Relaxed structures from a DFT study of interstitial F at the 90° Shockley partial in Si (Fd-3m)

They can include metastable forms and reference structures, such as a clean host or a free molecule. Learned potentials proposed many of the starting structures, and made any amorphous part.

The defect in the dipole's cell (FSi576, net moment 1 μB), relaxed in r2SCAN:
577
Lattice="18.8602 -18.9094 0.0129 21.0645 18.9094 -0.0214 0 0 15.3992" pbc="T T T"
Si 19.646 -16.153 0.025
Si 21.832 -15.353 0.023
Si 15.071 -12.999 0.022
Si 21.736 -12.998 0.015
Si 17.292 -12.205 0.021
Si 23.918 -12.173 0.011
Si 10.549 -9.877 0.021
Si 17.26 -9.84 0.014
Si 23.884 -9.836 0.005
Si 19.485 -9.055 0.01
Si 19.513 -6.694 0.008
Si 28.295 -5.998 0.012
Si 8.259 -5.889 0.012
Si 15.066 -5.899 0.005
Si 21.74 -5.905 0.001
Si 28.313 -3.677 0.008
Si 34.803 -3.62 -0.006
Si 8.187 -3.515 0.002
Si 15.164 -3.532 0.002
Si 21.843 -3.546 -0.001
Si 3.684 -2.761 0.024
Si 17.436 -2.757 0
Si 17.731 -0.407 0.007
Si 36.692 -0.413 0.01
Si 1.104 0.396 0.037
Si 20.254 2.747 -0.001
Si 34.004 2.718 0.024
Si 7.343 2.788 0.003
Si 13.744 2.895 0.013
Si 29.319 3.427 0.02
Si 22.505 3.541 -0.003
Si 36.222 3.547 0.017
Si 15.951 3.608 0.002
Si 29.358 5.823 0.01
Si 16.013 5.945 0.003
Si 22.614 5.9 -0.002
Si 31.61 6.629 0.008
Si 18.224 6.713 -0.002
Si 24.86 6.673 0.001
Si 24.891 9.04 0.001
Si 18.246 9.059 0.001
Si 13.842 9.84 0.018
Si 20.454 9.848 -0.003
Si 27.127 9.823 0.012
Si 13.814 12.177 0.044
Si 20.422 12.204 -0.002
Si 27.103 12.199 0.003
Si 16.011 12.951 -0.006
Si 22.632 12.992 -0.003
Si 22.541 15.35 -0.001
Si 18.103 16.135 0.002
Si 30.495 -2.913 0.071
Si 3.364 -0.401 0.086
Si 7.635 0.425 0.074
Si 30.252 -0.627 0.171
Si 13.346 0.613 0.26
Si 11.135 0.616 1.256
Si 11.718 -3.428 1.807
Si 10.579 2.868 1.759
Si 18.427 -12.988 1.943
Si 25.028 -12.959 1.922
Si 13.898 -12.262 1.947
Si 20.633 -12.2 1.938
Si 13.891 -9.868 1.934
Si 20.594 -9.844 1.933
Si 27.19 -9.814 1.901
Si 16.131 -9.066 1.941
Si 29.411 -9.085 1.92
Si 9.43 -9.049 1.945
Si 22.801 -9.047 1.931
Si 29.407 -6.763 1.924
Si 16.162 -6.689 1.941
Si 22.822 -6.697 1.927
Si 9.434 -6.643 1.932
Si 18.408 -5.909 1.934
Si 25.035 -5.918 1.917
Si 11.685 -5.828 1.871
Si 25.119 -3.566 1.915
Si 18.511 -3.545 1.935
Si 20.761 -2.753 1.922
Si 27.332 -2.797 1.931
Si 14.054 -2.703 1.906
Si 21.03 -0.4 1.907
Si 27.512 -0.428 1.868
Si 23.298 0.388 1.855
Si 37.748 0.409 1.931
Si 23.612 2.736 1.911
Si 4.081 2.759 1.938
Si 16.963 2.757 1.931
Si 32.728 3.357 1.95
Si 19.189 3.547 1.927
Si 25.907 3.482 1.904
Si 6.232 3.608 1.907
Si 12.712 3.731 1.918
Si 32.723 5.78 1.934
Si 19.294 5.903 1.924
Si 25.985 5.86 1.914
Si 12.734 6.039 1.925
Si 14.947 6.745 1.927
Si 21.519 6.696 1.922
Si 8.346 6.772 1.859
Si 28.265 9.021 1.935
Si 14.95 9.075 1.935
Si 21.554 9.056 1.924
Si 23.779 9.843 1.924
Si 17.151 9.85 1.925
Si 17.117 12.193 1.926
Si 23.756 12.208 1.926
Si 19.311 12.987 1.925
Si 25.98 13.005 1.928
Si 19.219 15.338 1.924
Si 21.405 16.141 1.922
Si 21.109 18.503 1.929
Si 16.334 -16.142 1.953
Si 18.534 -15.344 1.952
Si 31.589 -5.934 1.991
Si 31.552 -3.581 2.04
Si 4.837 -3.538 1.953
Si 33.767 -2.874 1.952
Si 7.06 -2.71 1.96
Si 33.718 -0.538 1.969
Si 14.525 -0.374 2.006
Si 4.49 0.413 2.007
Si 16.741 0.402 1.955
Si 30.363 2.63 1.999
Si 28.248 6.621 1.951
Si 6.8 -0.342 2.11
Si 29.712 0.336 2.232
F 32.186 -0.067 2.291
Si 11.233 -0.344 3.462
Si 9.47 3.683 3.694
Si 26.087 -9.071 3.832
Si 12.774 -9.037 3.85
Si 26.087 -6.744 3.84
Si 12.79 -6.636 3.826
Si 28.3 -6.038 3.84
Si 28.315 -3.731 3.841
Si 21.836 -3.553 3.845
Si 24.059 -2.765 3.839
Si 10.658 -2.651 3.754
Si 24.255 -0.41 3.823
Si 26.462 0.365 3.781
Si 20.265 2.748 3.848
Si 13.684 2.783 3.824
Si 22.516 3.539 3.836
Si 22.625 5.903 3.841
Si 9.452 6.008 3.761
Si 18.206 6.69 3.847
Si 24.872 6.68 3.836
Si 11.644 6.775 3.846
Si 18.235 9.04 3.846
Si 24.908 9.056 3.843
Si 20.445 9.837 3.85
Si 27.146 12.248 3.847
Si 22.622 12.983 3.849
Si 22.525 15.34 3.849
Si 19.655 -16.147 3.879
Si 21.84 -15.343 3.875
Si 15.083 -12.997 3.867
Si 21.738 -12.993 3.864
Si 17.302 -12.204 3.867
Si 23.929 -12.195 3.856
Si 10.546 -9.879 3.865
Si 23.889 -9.853 3.852
Si 17.266 -9.843 3.861
Si 19.489 -9.058 3.858
Si 19.516 -6.7 3.855
Si 15.05 -5.873 3.863
Si 21.737 -5.907 3.851
Si 8.322 -5.809 3.866
Si 34.833 -3.621 3.891
Si 15.122 -3.495 3.868
Si 8.311 -3.393 3.857
Si 3.66 -2.768 3.87
Si 17.414 -2.744 3.862
Si 3.347 -0.407 3.877
Si 17.712 -0.393 3.916
Si 36.798 -0.409 3.901
Si 1.118 0.404 3.863
Si 13.429 0.425 3.898
Si 19.979 0.397 3.865
Si 34.6 0.399 3.89
Si 26.973 2.688 3.866
Si 34.032 2.717 3.854
Si 7.298 2.891 3.858
Si 15.899 3.557 3.851
Si 36.241 3.553 3.851
Si 29.353 5.809 3.905
Si 15.99 5.91 3.851
Si 31.607 6.625 3.859
Si 11.639 9.095 3.85
Si 13.85 9.84 3.859
Si 27.148 9.855 3.851
Si 13.833 12.17 3.879
Si 20.415 12.192 3.85
Si 16.029 12.951 3.867
Si 18.134 16.132 3.862
Si 30.443 -2.852 3.997
Si 29.318 3.406 3.957
Si 7.708 0.601 4.127
Si 29.882 -0.606 4.469
Si 9.911 0.607 5.126
Si 27.685 -0.615 5.5
Si 10.447 2.851 5.627
Si 11.708 -3.438 5.739
Si 27.29 -2.897 5.75
Si 33.47 -0.432 5.739
Si 8.358 6.749 5.71
Si 16.326 -16.148 5.808
Si 18.528 -15.349 5.806
Si 18.424 -12.992 5.797
Si 25.025 -12.945 5.795
Si 13.946 -12.206 5.789
Si 20.631 -12.204 5.792
Si 13.915 -9.832 5.774
Si 20.589 -9.85 5.786
Si 27.194 -9.828 5.753
Si 9.428 -9.053 5.79
Si 22.796 -9.059 5.776
Si 29.399 -9.062 5.784
Si 16.15 -9.048 5.784
Si 9.432 -6.651 5.787
Si 16.176 -6.682 5.778
Si 22.813 -6.714 5.776
Si 29.395 -6.739 5.786
Si 31.6 -5.991 5.822
Si 18.419 -5.906 5.779
Si 25.023 -5.944 5.766
Si 11.679 -5.836 5.764
Si 4.821 -3.555 5.786
Si 25.081 -3.609 5.766
Si 18.523 -3.548 5.775
Si 20.77 -2.753 5.772
Si 33.714 -2.798 5.785
Si 7.03 -2.712 5.775
Si 14.014 -2.697 5.816
Si 21.039 -0.402 5.786
Si 4.326 0.406 5.833
Si 16.581 0.408 5.841
Si 23.269 0.404 5.766
Si 37.829 0.417 5.814
Si 4.084 2.77 5.789
Si 16.95 2.751 5.779
Si 23.589 2.752 5.772
Si 19.184 3.54 5.77
Si 25.865 3.525 5.768
Si 32.872 3.507 5.795
Si 6.24 3.629 5.803
Si 12.659 3.585 5.75
Si 12.703 5.93 5.756
Si 19.292 5.899 5.772
Si 25.968 5.891 5.772
Si 32.789 5.879 5.779
Si 14.912 6.705 5.773
Si 21.52 6.687 5.768
Si 28.225 6.659 5.797
Si 14.932 9.048 5.781
Si 21.553 9.047 5.772
Si 28.256 9.044 5.782
Si 17.145 9.815 5.775
Si 23.78 9.83 5.771
Si 17.125 12.155 5.778
Si 23.751 12.195 5.771
Si 19.313 12.978 5.78
Si 25.972 12.99 5.772
Si 19.232 15.332 5.785
Si 21.42 16.141 5.784
Si 21.191 18.511 5.803
Si 31.579 -3.668 5.86
Si 6.533 -0.377 5.887
Si 14.261 -0.335 5.944
Si 30.645 2.675 5.861
Si 31.256 0.366 6.094
Si 9.815 -0.375 7.31
Si 26.746 0.331 7.505
Si 10.408 -2.684 7.598
Si 24.43 -0.411 7.621
Si 27.019 2.69 7.65
Si 9.466 3.675 7.586
Si 9.442 5.998 7.637
Si 19.656 -16.149 7.734
Si 21.841 -15.346 7.728
Si 15.075 -12.997 7.721
Si 21.744 -12.989 7.717
Si 17.296 -12.203 7.722
Si 23.928 -12.161 7.712
Si 10.548 -9.869 7.717
Si 17.262 -9.838 7.714
Si 23.899 -9.819 7.705
Si 12.783 -9.055 7.7
Si 19.487 -9.053 7.711
Si 26.106 -9.038 7.678
Si 12.811 -6.67 7.676
Si 19.515 -6.693 7.708
Si 26.124 -6.699 7.689
Si 8.259 -5.888 7.711
Si 15.066 -5.898 7.705
Si 21.742 -5.903 7.701
Si 28.337 -5.932 7.707
Si 28.38 -3.587 7.708
Si 34.812 -3.634 7.69
Si 8.186 -3.514 7.702
Si 15.163 -3.531 7.703
Si 21.843 -3.544 7.7
Si 3.688 -2.762 7.731
Si 17.434 -2.756 7.701
Si 24.076 -2.754 7.686
Si 17.728 -0.405 7.71
Si 36.741 -0.414 7.699
Si 19.964 0.399 7.692
Si 34.524 0.363 7.651
Si 20.253 2.748 7.7
Si 34.024 2.701 7.725
Si 7.342 2.788 7.703
Si 13.743 2.894 7.712
Si 29.332 3.431 7.715
Si 22.503 3.543 7.698
Si 36.234 3.548 7.718
Si 15.95 3.61 7.699
Si 29.36 5.827 7.706
Si 16.012 5.946 7.699
Si 22.613 5.901 7.699
Si 31.609 6.639 7.699
Si 11.646 6.741 7.676
Si 18.224 6.711 7.699
Si 24.859 6.675 7.7
Si 24.891 9.042 7.701
Si 11.642 9.063 7.68
Si 18.246 9.056 7.704
Si 13.847 9.827 7.711
Si 20.456 9.845 7.699
Si 27.126 9.825 7.709
Si 13.825 12.159 7.736
Si 20.425 12.199 7.705
Si 27.103 12.2 7.702
Si 16.02 12.941 7.69
Si 22.635 12.989 7.702
Si 22.545 15.346 7.707
Si 18.111 16.13 7.699
Si 30.596 -2.853 7.818
Si 3.386 -0.4 7.809
Si 1.139 0.403 7.78
Si 7.633 0.425 7.777
Si 13.345 0.612 7.959
Si 31.147 -0.607 8.293
Si 11.134 0.615 8.955
Si 33.325 -0.606 9.395
Si 11.718 -3.427 9.507
Si 27.58 -0.427 9.543
Si 10.579 2.866 9.458
Si 18.425 -12.991 9.644
Si 25.026 -12.961 9.622
Si 13.897 -12.258 9.643
Si 20.632 -12.2 9.639
Si 13.891 -9.866 9.632
Si 20.596 -9.844 9.632
Si 27.185 -9.822 9.6
Si 16.13 -9.065 9.64
Si 29.402 -9.099 9.615
Si 9.429 -9.045 9.643
Si 22.803 -9.044 9.63
Si 29.395 -6.78 9.617
Si 16.163 -6.688 9.64
Si 22.829 -6.694 9.625
Si 9.434 -6.641 9.632
Si 18.409 -5.908 9.634
Si 25.043 -5.911 9.614
Si 11.685 -5.826 9.57
Si 25.131 -3.559 9.611
Si 18.511 -3.544 9.635
Si 33.743 -2.897 9.629
Si 20.761 -2.752 9.622
Si 27.347 -2.786 9.631
Si 14.053 -2.702 9.607
Si 21.038 -0.4 9.606
Si 23.311 0.388 9.554
Si 23.615 2.737 9.608
Si 4.083 2.758 9.643
Si 16.961 2.76 9.63
Si 32.732 3.38 9.633
Si 19.188 3.548 9.628
Si 25.91 3.484 9.602
Si 6.233 3.606 9.609
Si 12.712 3.73 9.617
Si 32.72 5.796 9.622
Si 19.293 5.903 9.625
Si 25.986 5.862 9.613
Si 12.734 6.037 9.623
Si 28.246 6.629 9.645
Si 14.948 6.741 9.626
Si 21.518 6.696 9.624
Si 8.343 6.766 9.558
Si 28.264 9.027 9.632
Si 14.951 9.068 9.634
Si 21.554 9.055 9.627
Si 17.15 9.849 9.627
Si 23.78 9.842 9.626
Si 17.114 12.192 9.63
Si 23.757 12.206 9.629
Si 19.308 12.987 9.627
Si 25.981 13.003 9.63
Si 19.21 15.337 9.627
Si 21.398 16.139 9.627
Si 21.089 18.498 9.647
Si 16.33 -16.15 9.656
Si 18.53 -15.347 9.655
Si 31.589 -6.019 9.697
Si 31.572 -3.698 9.746
Si 4.839 -3.54 9.657
Si 7.062 -2.711 9.662
Si 14.524 -0.373 9.706
Si 4.502 0.413 9.725
Si 16.738 0.405 9.656
Si 37.715 0.398 9.651
Si 30.375 2.651 9.7
Si 6.808 -0.343 9.819
Si 29.78 0.346 9.909
Si 11.233 -0.343 11.162
Si 34.243 0.328 11.426
Si 9.471 3.681 11.394
Si 26.085 -9.073 11.531
Si 12.774 -9.035 11.549
Si 26.084 -6.746 11.538
Si 12.79 -6.635 11.526
Si 28.299 -6.044 11.536
Si 21.738 -5.907 11.548
Si 28.319 -3.737 11.537
Si 21.84 -3.552 11.541
Si 24.065 -2.761 11.532
Si 10.659 -2.651 11.455
Si 24.292 -0.407 11.513
Si 36.561 -0.42 11.517
Si 26.517 0.355 11.468
Si 20.267 2.748 11.547
Si 33.983 2.697 11.536
Si 13.684 2.784 11.524
Si 22.518 3.539 11.535
Si 36.209 3.526 11.545
Si 22.626 5.902 11.541
Si 9.451 6.005 11.46
Si 18.205 6.692 11.549
Si 24.874 6.679 11.536
Si 11.642 6.77 11.545
Si 18.233 9.043 11.55
Si 11.636 9.088 11.547
Si 24.909 9.055 11.543
Si 27.148 12.246 11.549
Si 19.649 -16.15 11.58
Si 21.835 -15.346 11.576
Si 15.063 -13.016 11.564
Si 21.734 -12.996 11.564
Si 17.287 -12.218 11.565
Si 23.926 -12.198 11.556
Si 10.546 -9.875 11.563
Si 17.259 -9.852 11.56
Si 23.886 -9.855 11.551
Si 19.484 -9.063 11.556
Si 19.515 -6.703 11.552
Si 15.051 -5.872 11.563
Si 8.323 -5.811 11.567
Si 34.804 -3.608 11.588
Si 15.123 -3.494 11.567
Si 8.313 -3.395 11.559
Si 3.657 -2.771 11.571
Si 17.414 -2.743 11.561
Si 3.337 -0.41 11.583
Si 17.713 -0.392 11.614
Si 1.1 0.399 11.571
Si 13.428 0.426 11.598
Si 19.982 0.397 11.562
Si 26.977 2.689 11.562
Si 7.3 2.889 11.559
Si 29.308 3.431 11.644
Si 15.899 3.558 11.552
Si 29.35 5.826 11.598
Si 15.989 5.911 11.553
Si 31.605 6.631 11.554
Si 13.853 9.814 11.565
Si 20.443 9.838 11.552
Si 27.149 9.854 11.552
Si 13.833 12.135 11.591
Si 20.411 12.194 11.553
Si 16.011 12.959 11.563
Si 22.619 12.982 11.551
Si 22.52 15.339 11.55
Si 18.1 16.143 11.55
Si 30.456 -2.875 11.663
Si 7.716 0.601 11.83
Si 29.896 -0.614 12.079
Si 9.916 0.608 12.829
Si 27.724 -0.622 13.217
Si 10.45 2.853 13.328
Si 11.709 -3.438 13.44
Si 27.292 -2.905 13.447
Si 37.68 0.39 13.446
Si 8.356 6.743 13.409
Si 16.296 -16.158 13.5
Si 18.506 -15.361 13.501
Si 18.411 -13.002 13.494
Si 25.023 -12.949 13.494
Si 13.939 -12.211 13.488
Si 20.62 -12.212 13.49
Si 20.583 -9.856 13.484
Si 13.913 -9.835 13.473
Si 27.188 -9.835 13.451
Si 9.429 -9.056 13.492
Si 16.148 -9.051 13.483
Si 22.79 -9.064 13.475
Si 29.394 -9.073 13.481
Si 29.382 -6.754 13.485
Si 9.434 -6.654 13.489
Si 16.176 -6.684 13.477
Si 22.808 -6.716 13.473
Si 31.587 -6.009 13.519
Si 18.42 -5.907 13.477
Si 25.018 -5.945 13.463
Si 11.679 -5.836 13.465
Si 31.551 -3.689 13.543
Si 4.822 -3.557 13.485
Si 25.08 -3.607 13.46
Si 18.525 -3.548 13.473
Si 20.773 -2.753 13.469
Si 33.678 -2.801 13.495
Si 7.03 -2.714 13.474
Si 14.014 -2.697 13.516
Si 21.048 -0.403 13.477
Si 33.374 -0.447 13.463
Si 4.329 0.404 13.527
Si 16.582 0.409 13.54
Si 23.282 0.401 13.452
Si 23.592 2.75 13.469
Si 30.615 2.7 13.544
Si 4.083 2.768 13.487
Si 16.951 2.751 13.479
Si 19.186 3.54 13.47
Si 25.866 3.523 13.467
Si 32.851 3.508 13.485
Si 6.239 3.626 13.501
Si 12.66 3.587 13.452
Si 12.703 5.932 13.457
Si 19.292 5.899 13.471
Si 25.969 5.889 13.471
Si 32.781 5.879 13.477
Si 14.913 6.703 13.479
Si 21.521 6.687 13.468
Si 28.225 6.661 13.499
Si 14.932 9.044 13.493
Si 21.554 9.047 13.471
Si 28.256 9.045 13.484
Si 17.14 9.824 13.475
Si 23.78 9.83 13.47
Si 17.114 12.167 13.476
Si 23.751 12.195 13.47
Si 19.302 12.989 13.476
Si 25.973 12.988 13.472
Si 19.213 15.346 13.476
Si 21.403 16.144 13.476
Si 21.095 18.506 13.469
Si 6.535 -0.378 13.585
Si 14.261 -0.334 13.644
Si 31.179 0.391 13.712
Si 9.818 -0.376 15.011
Si 26.733 0.325 15.205
Si 10.408 -2.685 15.297
Si 24.418 -0.409 15.322
Si 9.466 3.676 15.286
Si 9.442 5.999 15.337
Si 12.783 -9.059 15.401
Si 26.088 -9.064 15.378
Si 12.812 -6.672 15.376
Si 26.089 -6.735 15.39
Si 24.075 -2.755 15.384
Si 19.968 0.398 15.385
Si 34.458 0.38 15.357
Si 27.01 2.684 15.351
Si 11.646 6.743 15.377
Si 11.641 9.066 15.382
